Relaxed structures from a DFT study of these cases:
- Hf on Ga's site with added H near the interface of amorphous Al2O3 on amorphous InGa3Zn2O8
- Hf on Ga's site near the interface of amorphous Al2O3 on amorphous InGa3Zn2O8

They can include metastable forms and reference structures, such as a clean host or a free molecule. Learned potentials proposed many of the starting structures, and made any amorphous part.

A periodic cell (Al52Ga29HfIn10O158Zn20, charge +1), relaxed in HSE06:
270
Lattice="11 0 0 0 11 0 0 0 25.3497" pbc="T T T"
Ga 8.365 3.925 0.224
O 7.855 9.359 0.221
O 0.273 9.895 0.273
In 2.532 3.888 0.409
Zn 7.514 0.305 0.696
Zn 3.596 0.661 0.671
O 5.598 7.183 0.704
Ga 9.575 9.075 0.917
Ga 5.535 5.231 0.966
Ga 3.44 7.326 0.994
O 3.678 5.457 1.133
O 5.789 3.183 1.206
O 8.941 5.474 1.153
In 10.971 6.18 1.23
O 1.509 7.707 1.178
O 8.978 2.839 1.597
Zn 10.926 2.878 1.647
O 0.344 0.99 1.728
O 2.976 2.288 1.67
O 3.284 10.099 1.745
Zn 1.437 9.673 1.881
O 8.964 10.526 2.141
O 6.266 0.351 2.2
O 0.738 4.475 2.34
O 9.859 7.785 2.314
Ga 6.019 2.094 2.627
O 5.963 5.505 2.811
Zn 8.291 6.392 2.773
O 3.92 7.797 2.78
Ga 10.28 0.375 3.104
O 7.234 7.976 3.124
Zn 8.669 3.638 3.277
Ga 5.599 7.276 3.366
Ga 2.808 2.006 3.451
Ga 3.845 9.855 3.459
In 7.27 9.988 3.459
O 0.356 9.825 3.576
O 4.628 2.544 3.874
Zn 4.746 4.58 3.941
O 0.924 6.72 3.899
O 7.245 2.438 3.965
Ga 10.684 8.071 3.951
O 2.869 0.344 4.136
Ga 1.239 4.811 4.082
O 9.958 1.799 4.265
O 8.674 5.204 4.31
Zn 2.771 7.126 4.323
O 5.409 9.726 4.399
O 1.732 2.94 4.567
O 3.072 5.199 4.711
O 2.95 8.901 5.041
O 8.557 10.648 4.978
Zn 1.584 10.319 5.083
Ga 8.262 1.488 5.22
O 5.13 7.187 5.199
Ga 5.432 2.44 5.583
O 9.982 7.998 5.617
O 5.864 4.247 5.674
Zn 10.701 2.848 5.796
O 0.481 4.664 5.82
Ga 4.61 8.822 5.98
O 6.6 1.156 6.165
In 7.789 4.911 6.199
O 8.736 2.812 6.509
In 2.392 3.858 6.541
Zn 4.773 5.855 6.494
Zn 10.675 6.299 6.563
In 9.045 9.519 6.697
O 0.56 10.292 6.664
O 3.991 2.418 6.756
O 4.512 10.372 7.035
O 7.026 9.117 7.215
O 0.899 2.386 7.381
O 1.275 7.056 7.385
Ga 6.286 10.781 7.403
O 9.12 5.699 7.483
Zn 1.557 0.563 7.687
Ga 0.82 8.745 7.714
O 3.57 5.073 7.801
O 6.255 5.969 7.764
O 4.202 7.961 7.872
O 8.737 0.186 8.114
O 10.096 8.836 8.449
Ga 4.397 1.847 8.452
In 7.962 2.158 8.469
O 6.067 1.104 8.737
Zn 2.733 6.688 8.675
Ga 3.84 9.702 8.713
In 6.192 7.803 8.799
O 3.094 0.679 8.896
O 2.006 9.456 8.882
Ga 5.407 4.748 8.994
Ga 0.231 2.631 9.113
O 7.075 3.91 9.105
Zn 8.754 5.065 9.253
O 9.554 3.148 9.557
O 0.154 0.821 9.713
O 4.39 3.218 9.671
O 1.422 3.877 9.702
O 5.453 9.638 9.679
Ga 9.511 10.892 9.809
Ga 9.577 7.883 9.913
O 7.81 7.426 10.009
O 4.972 5.985 10.29
Zn 1.8 10.915 10.319
O 10.068 6.183 10.357
O 1.993 6.903 10.547
Zn 6.24 0.186 10.631
O 8.16 0.956 10.624
Ga 2.861 3.223 10.665
O 9.873 9.456 11.007
In 0.753 5.31 11.202
O 2.923 9.739 11.335
O 2.293 1.654 11.462
In 9.043 2.602 11.682
Zn 7.971 6.473 11.739
Ga 2.246 8.163 11.866
O 5.178 1.023 12.039
O 2.856 4.547 11.963
O 10.975 3.395 12.145
O 8.317 4.631 12.106
Hf 4.626 5.817 12.201
Zn 3.535 0.147 12.484
O 6.205 6.93 12.571
Ga 0.901 1.567 12.727
Ga 9.967 9.12 12.876
O 10.108 1.106 12.99
O 5.156 3.912 13.049
O 3.512 7.351 12.998
O 8.606 7.895 13.034
O 0.691 8.293 13.021
Ga 5.899 2.215 13.194
O 0.55 5.632 13.3
O 7.667 2.533 13.432
O 1.816 0.085 13.498
Zn 3.278 3.56 13.61
Ga 6.866 8.325 13.61
O 6.645 10.106 13.707
Al 8.11 4.239 13.784
Al 0.214 4.04 13.903
O 1.491 2.75 14.029
Al 0.691 7.034 14.297
O 9.841 9.96 14.534
O 9.617 3.915 14.635
Ga 9.641 0.807 14.772
O 7.549 5.596 14.778
Al 3.735 7.53 14.851
O 5.5 1.556 14.969
O 4.241 5.753 14.97
O 3.415 9.351 15.036
O 5.851 7.67 15.113
Al 2.03 10.499 15.117
Al 6.481 0.014 15.166
O 2.1 6.822 15.273
O 10.371 7.245 15.419
O 3.295 3.467 15.594
Al 5.903 5.841 15.594
O 8.079 0.52 15.821
O 0.886 4.298 15.804
Al 8.761 6.542 15.822
Al 1.563 2.525 15.883
Al 2.612 5.184 15.863
O 2.393 0.964 16.039
O 10.679 1.895 15.967
Al 10.077 8.947 16.048
O 8.338 8.28 16.106
O 0.789 9.656 16.081
Al 4.836 2.764 16.16
Al 9.893 3.565 16.43
O 5.91 4.16 16.394
O 5.811 9.925 16.402
Al 6.661 8.321 16.698
Al 4.158 9.434 16.666
O 9.081 5.178 16.927
O 8.202 2.891 16.999
O 4.104 7.71 16.958
O 6.825 6.407 17.121
Al 7.405 4.443 17.343
Al 8.061 1.227 17.476
O 4.46 1.978 17.649
O 2.673 5.344 17.607
O 3.037 10.228 17.653
O 1.69 2.602 17.781
Al 1.303 9.652 17.796
Al 2.833 1.051 17.92
Al 2.982 7.019 18.145
O 10.303 9.129 18.082
O 10.468 3.495 18.201
O 6.655 0.622 18.326
O 1.52 7.985 18.258
O 9.491 0.814 18.434
Al 1.317 4.369 18.38
O 6.91 8.577 18.43
Al 0.058 1.817 18.518
O 1.039 0.241 18.575
O 0.231 5.756 18.588
Al 7.349 6.873 18.903
Al 9.568 5.095 18.951
O 9.1 6.904 19.038
Al 10.87 7.459 18.957
O 7.61 4.819 19.06
Al 5.274 1.58 19.213
Al 9.576 10.261 19.328
Al 6.484 10.083 19.411
O 3.542 0.969 19.656
O 4.829 9.381 19.658
O 3.588 6.813 19.766
O 6.088 2.941 20.125
O 1.999 4.27 20.081
O 6.077 6.472 20.074
O 0.592 1.922 20.234
O 8.086 10.08 20.206
Al 1.093 0.177 20.477
Al 6.256 4.731 20.525
O 5.853 0.493 20.619
Al 5.018 7.859 20.641
O 2.209 9.771 20.578
O 9.881 4.735 20.667
O 0.284 7.523 20.675
Al 3.885 10.496 20.67
Al 3.057 5.524 20.827
O 10.553 10.345 20.756
Al 1.408 3.052 21.251
O 4.476 4.614 21.385
Al 6.687 1.851 21.485
Al 0.142 5.852 21.533
Al 1.828 8.175 21.533
O 6.363 8.627 21.583
O 1.899 6.274 21.915
O 3.689 8.217 21.878
Al 7.725 9.595 21.883
O 8.36 2.366 21.978
O 7.287 4.898 22.03
Al 8.979 4.245 22.151
O 1.11 0.425 22.265
O 2.782 2.465 22.253
O 0.497 3.999 22.388
O 4.021 10.956 22.467
Al 10.729 10.193 22.585
Al 4.234 3.401 22.658
O 9.206 9.068 22.706
O 7.215 0.112 22.846
O 5.721 2.467 22.842
O 9.871 6.048 22.758
Al 2.583 0.836 23.04
O 0.919 8.848 23.032
Al 6.656 5.773 23.448
O 5.092 6.411 23.401
Al 8.54 1.374 23.464
Al 9.327 7.485 23.541
Al 4.289 7.922 23.483
Al 5.48 10.817 23.509
O 10.041 0.484 23.861
O 9.33 3.787 23.946
O 7.659 7.12 24.031
Al 0.096 3.968 24.067
O 5.463 9.154 24.129
O 4.115 3.486 24.416
O 2.963 8.02 24.639
O 2.161 0.547 24.688
Al 5.77 2.598 24.769
O 6.691 4.59 24.834
Al 1.131 8.392 24.776
O 5.184 0.863 24.897
O 7.589 1.914 24.865
O 0.976 5.148 25.011
O 10.346 7.705 24.978
O 0.572 2.591 25.061
Al 6.643 8.192 25.053
Al 0.451 0.749 25.214

A periodic cell (Al52Ga29HfIn10O158Zn20, charge +1), relaxed in HSE06:
270
Lattice="11 0 0 0 11 0 0 0 25.3497" pbc="T T T"
Ga 8.367 3.921 0.215
O 7.872 9.355 0.214
O 0.274 9.899 0.272
In 2.528 3.901 0.392
Zn 7.538 0.29 0.671
Zn 3.586 0.688 0.653
O 5.626 7.2 0.714
Ga 5.546 5.237 0.914
Ga 9.587 9.075 0.92
Ga 3.431 7.334 0.959
O 3.692 5.47 1.105
O 8.952 5.477 1.13
O 5.8 3.174 1.186
In 10.976 6.185 1.208
O 1.512 7.714 1.159
O 8.981 2.845 1.595
O 0.354 0.994 1.731
O 2.975 2.309 1.656
Zn 10.931 2.881 1.652
O 3.28 10.139 1.736
Zn 1.444 9.692 1.874
O 8.994 10.53 2.137
O 6.296 0.331 2.169
O 0.751 4.487 2.324
O 9.891 7.784 2.323
Ga 6.063 2.072 2.588
O 6.01 5.5 2.746
O 3.938 7.835 2.716
Zn 8.323 6.402 2.758
Ga 10.304 0.378 3.121
O 7.268 7.996 3.085
Ga 5.627 7.284 3.227
Zn 8.675 3.656 3.269
Ga 2.832 2.005 3.431
Ga 3.862 9.895 3.437
In 7.31 10 3.455
O 0.388 9.835 3.588
O 4.667 2.518 3.83
Zn 4.792 4.543 3.839
O 7.284 2.405 3.94
O 0.989 6.738 3.893
Ga 1.283 4.834 4.05
Ga 10.736 8.073 3.95
O 2.871 0.358 4.14
O 10.024 1.82 4.281
O 8.721 5.222 4.294
Zn 2.85 7.137 4.265
O 5.435 9.799 4.371
O 1.77 2.955 4.547
O 3.139 5.196 4.632
O 2.979 8.918 5.003
O 8.637 10.655 4.954
O 5.15 7.234 5.068
Zn 1.61 10.316 5.11
Ga 8.338 1.5 5.211
Ga 5.523 2.43 5.519
O 5.946 4.235 5.57
O 10.085 8.017 5.641
Zn 10.72 2.929 5.839
O 0.567 4.704 5.804
Ga 4.653 8.863 5.909
O 6.689 1.167 6.149
In 7.85 4.954 6.194
Zn 4.886 5.833 6.287
In 2.483 3.823 6.446
O 8.792 2.845 6.496
Zn 10.769 6.322 6.574
O 4.081 2.41 6.698
In 9.159 9.566 6.697
O 0.625 10.282 6.726
O 4.593 10.426 6.984
O 7.141 9.157 7.219
O 0.98 2.502 7.448
Ga 6.363 10.805 7.38
O 9.22 5.704 7.47
O 1.323 7.049 7.528
O 3.714 5.046 7.643
O 6.354 6.005 7.571
Zn 1.499 0.638 7.742
O 4.284 8.033 7.711
Ga 0.877 8.755 7.822
O 8.85 0.244 8.093
Ga 4.453 1.87 8.404
In 8.049 2.205 8.479
Zn 2.979 6.698 8.452
O 10.132 8.86 8.499
Ga 3.906 9.749 8.636
O 6.129 1.131 8.716
In 6.251 7.803 8.699
O 3.147 0.692 8.846
Ga 5.44 4.784 8.807
O 7.112 3.977 8.999
O 2.111 9.408 8.967
Ga 0.361 2.748 9.209
Zn 8.787 5.141 9.241
O 9.647 3.225 9.552
O 4.453 3.265 9.601
O 5.503 9.64 9.632
O 0.266 0.861 9.666
O 4.875 6.257 9.847
Ga 9.595 10.945 9.802
O 1.598 3.94 9.897
Ga 9.516 7.909 9.941
O 7.809 7.239 9.959
O 10.155 6.259 10.346
Zn 1.938 10.996 10.327
Zn 6.292 0.226 10.57
O 8.225 1.021 10.574
Ga 3.065 3.218 10.799
O 2.301 6.873 10.911
O 9.771 9.475 11.012
In 0.727 5.374 11.254
O 2.993 9.796 11.375
O 2.413 1.661 11.516
In 9.156 2.607 11.7
Hf 4.225 6.359 11.723
Zn 7.793 6.337 11.777
O 5.324 1.019 12.077
O 10.952 3.567 12.116
O 3.58 4.486 12.069
O 8.165 4.48 12.14
Ga 2.139 8.395 12.078
O 5.986 6.998 12.399
Zn 3.691 0.145 12.568
O 10.288 1.037 12.827
Ga 1.069 1.467 12.836
Ga 9.802 9.121 12.878
O 8.446 7.861 12.973
O 0.557 8.315 13.051
O 3.447 7.599 13.158
O 0.732 5.634 13.347
Ga 6.201 1.844 13.431
O 8.041 2.109 13.618
Ga 6.712 8.27 13.594
O 1.98 10.998 13.552
O 5.999 3.66 13.681
Al 7.828 4.098 13.836
O 6.54 10.059 13.823
Zn 4.118 4.038 13.853
Al 0.166 4.052 13.892
O 1.385 2.757 14.043
Al 0.707 7.05 14.342
O 9.689 10.023 14.471
Ga 9.432 0.941 14.598
O 9.524 4.039 14.606
O 7.484 5.618 14.792
O 4.194 5.709 15.006
Al 3.738 7.545 14.98
O 5.515 1.37 15.143
O 5.776 7.616 15.133
O 3.42 9.348 15.203
Al 2.046 10.475 15.213
O 2.083 6.829 15.364
O 10.32 7.277 15.356
Al 6.467 10.849 15.368
O 3.312 3.426 15.555
Al 5.872 5.791 15.64
Al 1.484 2.511 15.833
O 0.843 4.296 15.834
Al 8.759 6.494 15.755
O 8.062 0.392 15.93
O 10.549 1.922 15.871
Al 2.533 5.131 15.874
Al 9.968 8.996 15.977
O 2.315 0.969 16.081
O 8.283 8.222 16.112
O 0.696 9.656 16.06
Al 4.816 2.692 16.215
Al 9.82 3.564 16.391
O 5.838 4.132 16.496
O 5.777 9.797 16.574
Al 6.631 8.213 16.778
O 9.023 5.183 16.943
Al 4.115 9.38 16.854
O 8.134 2.878 16.973
O 4.07 7.641 17.02
O 6.732 6.37 17.189
Al 7.358 4.428 17.382
Al 8.022 1.218 17.503
O 2.633 5.289 17.617
O 4.375 1.942 17.699
O 2.917 10.218 17.692
O 1.609 2.589 17.781
Al 1.177 9.633 17.797
Al 2.74 1.044 17.947
O 10.256 9.131 18.112
O 10.395 3.488 18.194
Al 2.896 6.963 18.153
O 1.458 7.966 18.251
O 6.607 0.615 18.359
Al 1.268 4.341 18.377
O 9.443 0.844 18.481
Al 10.995 1.827 18.549
O 6.915 8.518 18.507
O 0.955 0.235 18.591
O 0.203 5.739 18.601
Al 9.546 5.067 18.96
Al 7.328 6.821 18.962
Al 10.821 7.443 18.972
O 7.584 4.787 19.099
O 9.074 6.867 19.087
Al 5.211 1.544 19.239
Al 9.554 10.282 19.343
Al 6.454 10.042 19.444
O 4.762 9.366 19.589
O 3.455 0.948 19.698
O 3.54 6.792 19.764
O 6.045 2.899 20.147
O 1.974 4.255 20.084
O 6.033 6.433 20.112
O 8.067 10.127 20.219
O 0.557 1.921 20.253
Al 1.074 0.172 20.479
Al 6.219 4.689 20.54
O 5.778 0.449 20.64
Al 4.976 7.843 20.59
O 2.169 9.745 20.59
O 9.869 4.705 20.679
O 0.258 7.498 20.688
Al 3.847 10.462 20.674
Al 3.031 5.504 20.833
O 10.531 10.342 20.772
Al 1.399 3.038 21.256
O 4.451 4.598 21.4
Al 6.664 1.798 21.489
Al 0.131 5.826 21.542
Al 1.801 8.158 21.528
O 6.331 8.672 21.49
O 1.888 6.268 21.927
O 3.682 8.214 21.856
Al 7.709 9.6 21.874
O 8.338 2.353 21.963
O 7.267 4.877 22.033
Al 8.95 4.212 22.14
O 1.089 0.42 22.27
O 2.769 2.451 22.264
O 0.508 3.999 22.392
O 3.988 10.925 22.48
Al 10.711 10.19 22.585
Al 4.221 3.379 22.661
O 9.182 9.065 22.706
O 7.197 0.122 22.83
O 5.706 2.439 22.845
O 9.866 6.029 22.776
Al 2.563 0.822 23.038
O 0.898 8.841 23.03
Al 6.652 5.776 23.433
O 5.089 6.42 23.422
Al 8.54 1.389 23.458
Al 9.33 7.482 23.533
Al 4.29 7.933 23.459
Al 5.463 10.821 23.496
O 10.028 0.484 23.869
O 9.321 3.749 23.931
O 7.655 7.125 24.005
Al 0.085 3.97 24.06
O 5.483 9.151 24.096
O 4.119 3.486 24.418
O 2.966 8.045 24.619
O 2.146 0.552 24.688
Al 5.767 2.58 24.761
O 6.701 4.596 24.819
Al 1.127 8.404 24.768
O 5.177 0.853 24.893
O 7.584 1.91 24.86
O 0.975 5.153 24.995
O 10.341 7.71 24.977
Al 6.655 8.197 25.037
O 0.562 2.599 25.064
Al 0.44 0.756 25.215

A periodic cell (Al52Ga29HfIn10O158Zn20, net moment 1 μB), relaxed in HSE06:
270
Lattice="11 0 0 0 11 0 0 0 25.3497" pbc="T T T"
Ga 8.37 3.939 0.211
O 7.879 9.361 0.192
O 0.278 9.9 0.261
In 2.523 3.904 0.401
Zn 7.57 0.303 0.68
Zn 3.586 0.683 0.656
O 5.605 7.2 0.66
Ga 5.542 5.239 0.912
Ga 9.59 9.076 0.912
Ga 3.446 7.345 0.951
O 3.69 5.475 1.093
O 8.962 5.495 1.105
O 1.523 7.72 1.146
O 5.797 3.18 1.178
In 10.991 6.19 1.214
O 2.978 2.303 1.647
O 8.985 2.856 1.577
O 0.35 0.986 1.733
Zn 10.933 2.872 1.658
O 3.284 10.118 1.715
Zn 1.44 9.702 1.876
O 8.998 10.539 2.113
O 6.297 0.335 2.153
O 0.775 4.478 2.3
O 9.894 7.791 2.309
Ga 6.065 2.076 2.583
O 6.009 5.513 2.734
Zn 8.322 6.4 2.745
O 3.951 7.829 2.713
O 7.266 8.006 3.034
Ga 10.294 0.375 3.137
Zn 8.708 3.635 3.281
Ga 5.636 7.29 3.254
Ga 2.838 2.005 3.427
Ga 3.864 9.88 3.422
In 7.313 10.007 3.447
O 0.389 9.834 3.586
O 4.669 2.517 3.822
Zn 4.801 4.545 3.841
O 0.985 6.734 3.847
O 7.292 2.41 3.919
Ga 10.733 8.071 3.944
Ga 1.29 4.828 4.037
O 2.871 0.346 4.113
O 10.015 1.859 4.254
O 8.722 5.228 4.275
Zn 2.84 7.137 4.255
O 5.439 9.782 4.351
O 1.777 2.958 4.534
O 3.141 5.208 4.617
O 8.678 10.667 4.912
O 2.991 8.911 4.993
O 5.179 7.231 5.08
Zn 1.622 10.313 5.114
Ga 8.332 1.506 5.204
Ga 5.511 2.425 5.523
O 5.942 4.23 5.558
O 10.071 8.006 5.627
O 0.559 4.712 5.781
Zn 10.703 2.941 5.85
Ga 4.668 8.862 5.909
O 6.679 1.141 6.108
In 7.853 4.96 6.182
Zn 4.889 5.825 6.293
O 8.772 2.853 6.488
In 2.472 3.827 6.451
Zn 10.764 6.323 6.573
O 4.066 2.403 6.693
In 9.163 9.571 6.686
O 0.629 10.275 6.724
O 4.599 10.428 6.975
O 7.136 9.149 7.185
O 0.965 2.513 7.44
Ga 6.375 10.807 7.381
O 9.221 5.699 7.471
O 1.32 7.051 7.515
O 3.715 5.044 7.644
O 6.362 5.992 7.573
Zn 1.489 0.651 7.731
O 4.292 8.031 7.697
Ga 0.877 8.755 7.834
O 8.823 0.242 8.084
Ga 4.442 1.867 8.403
Zn 2.981 6.702 8.431
In 8.045 2.219 8.488
O 10.13 8.869 8.508
Ga 3.91 9.75 8.627
O 6.125 1.14 8.704
In 6.26 7.804 8.687
O 3.139 0.68 8.844
Ga 5.442 4.782 8.821
O 2.124 9.376 8.983
O 7.111 3.985 9.055
Ga 0.357 2.748 9.21
Zn 8.782 5.147 9.245
O 9.646 3.233 9.563
O 4.448 3.26 9.605
O 5.508 9.641 9.622
O 0.261 0.856 9.663
O 4.869 6.263 9.847
Ga 9.585 10.935 9.793
O 1.594 3.942 9.905
O 7.805 7.243 9.968
Ga 9.514 7.912 9.95
Zn 1.926 10.979 10.319
O 10.143 6.259 10.367
Zn 6.297 0.226 10.563
O 8.22 1.017 10.579
Ga 3.061 3.218 10.801
O 2.294 6.877 10.938
O 9.771 9.471 11.03
In 0.723 5.374 11.258
O 2.988 9.8 11.389
O 2.412 1.66 11.527
In 9.147 2.607 11.695
Hf 4.218 6.365 11.72
Zn 7.793 6.331 11.775
O 5.328 1.02 12.083
O 10.947 3.563 12.127
O 3.585 4.49 12.074
Ga 2.136 8.4 12.094
O 8.164 4.478 12.166
O 5.982 6.994 12.408
Zn 3.68 0.165 12.558
O 10.28 1.042 12.849
Ga 1.061 1.47 12.838
Ga 9.797 9.115 12.887
O 8.447 7.846 13
O 0.559 8.318 13.079
O 3.45 7.6 13.174
Ga 6.201 1.841 13.438
O 0.732 5.629 13.364
O 1.975 0.004 13.564
O 8.037 2.111 13.645
Ga 6.709 8.264 13.597
O 5.996 3.655 13.71
O 6.543 10.051 13.837
Al 0.157 4.048 13.89
Zn 4.116 4.042 13.853
Al 7.826 4.09 13.854
O 1.374 2.756 14.057
Al 0.71 7.046 14.355
O 9.683 10.018 14.483
Ga 9.431 0.94 14.607
O 9.527 4.043 14.626
O 7.482 5.606 14.816
O 4.192 5.706 15.024
Al 3.738 7.545 14.988
O 5.778 7.61 15.145
O 5.515 1.364 15.155
O 3.418 9.345 15.22
Al 2.045 10.474 15.218
O 2.084 6.827 15.382
O 10.325 7.271 15.374
Al 6.467 10.844 15.376
O 3.311 3.422 15.56
Al 5.869 5.786 15.653
Al 1.48 2.508 15.842
Al 8.763 6.489 15.761
O 8.06 0.388 15.944
O 10.549 1.919 15.894
O 0.845 4.292 15.868
Al 2.536 5.127 15.883
Al 9.967 8.992 15.98
O 2.312 0.967 16.092
O 8.286 8.213 16.13
O 0.694 9.656 16.069
Al 4.815 2.688 16.218
Al 9.823 3.563 16.402
O 5.832 4.129 16.515
O 5.777 9.793 16.584
Al 6.631 8.209 16.787
Al 4.116 9.379 16.87
O 8.133 2.878 16.985
O 9.023 5.184 16.959
O 4.074 7.64 17.033
O 6.726 6.365 17.206
Al 7.356 4.428 17.39
Al 8.017 1.216 17.512
O 2.639 5.286 17.627
O 4.374 1.938 17.703
O 2.914 10.218 17.702
O 1.61 2.585 17.792
Al 1.177 9.633 17.803
Al 2.739 1.044 17.951
O 10.257 9.129 18.123
O 10.396 3.49 18.204
Al 2.893 6.961 18.155
O 1.458 7.966 18.258
O 6.606 0.609 18.37
Al 1.261 4.342 18.368
O 9.443 0.848 18.486
Al 10.995 1.827 18.547
O 6.915 8.514 18.518
O 0.949 0.233 18.595
O 0.201 5.743 18.597
Al 9.546 5.069 18.962
Al 7.327 6.817 18.97
Al 10.819 7.444 18.977
O 7.583 4.785 19.109
O 9.072 6.866 19.101
Al 5.211 1.534 19.241
Al 9.56 10.289 19.345
Al 6.452 10.024 19.471
O 4.747 9.364 19.574
O 3.449 0.946 19.703
O 3.538 6.791 19.766
O 6.048 2.891 20.146
O 1.964 4.26 20.083
O 6.03 6.429 20.118
O 8.075 10.146 20.222
O 0.553 1.922 20.256
Al 1.074 0.175 20.48
Al 6.217 4.682 20.539
O 5.769 0.442 20.645
Al 4.969 7.842 20.579
O 2.162 9.745 20.587
O 9.873 4.703 20.679
O 0.26 7.494 20.691
Al 3.841 10.456 20.675
Al 3.03 5.5 20.831
O 10.533 10.343 20.777
Al 1.398 3.04 21.254
O 4.447 4.585 21.387
O 6.339 8.701 21.436
Al 6.666 1.79 21.489
Al 0.135 5.822 21.546
Al 1.801 8.16 21.527
O 3.685 8.232 21.846
O 1.894 6.271 21.929
Al 7.716 9.611 21.872
O 8.339 2.355 21.955
O 7.268 4.874 22.028
Al 8.95 4.212 22.135
O 1.091 0.424 22.27
O 2.767 2.453 22.262
O 0.512 4.003 22.393
O 3.982 10.927 22.478
Al 10.713 10.194 22.588
Al 4.22 3.378 22.659
O 9.184 9.066 22.703
O 7.198 0.132 22.821
O 5.705 2.439 22.84
O 9.864 6.028 22.772
Al 2.563 0.826 23.041
O 0.901 8.845 23.025
Al 6.651 5.778 23.424
O 5.091 6.423 23.36
Al 4.293 7.935 23.448
Al 8.545 1.403 23.458
Al 9.332 7.482 23.531
Al 5.462 10.831 23.489
O 10.026 0.488 23.864
O 9.321 3.74 23.921
O 7.652 7.132 23.987
Al 0.085 3.968 24.061
O 5.495 9.154 24.065
O 4.117 3.492 24.413
O 2.972 8.048 24.604
O 2.145 0.553 24.687
Al 5.763 2.58 24.761
O 6.701 4.606 24.811
Al 1.133 8.406 24.765
O 5.164 0.859 24.883
O 7.578 1.911 24.854
O 0.974 5.156 24.986
O 10.348 7.713 24.967
Al 6.66 8.208 25.025
O 0.561 2.596 25.06
Al 0.441 0.756 25.22
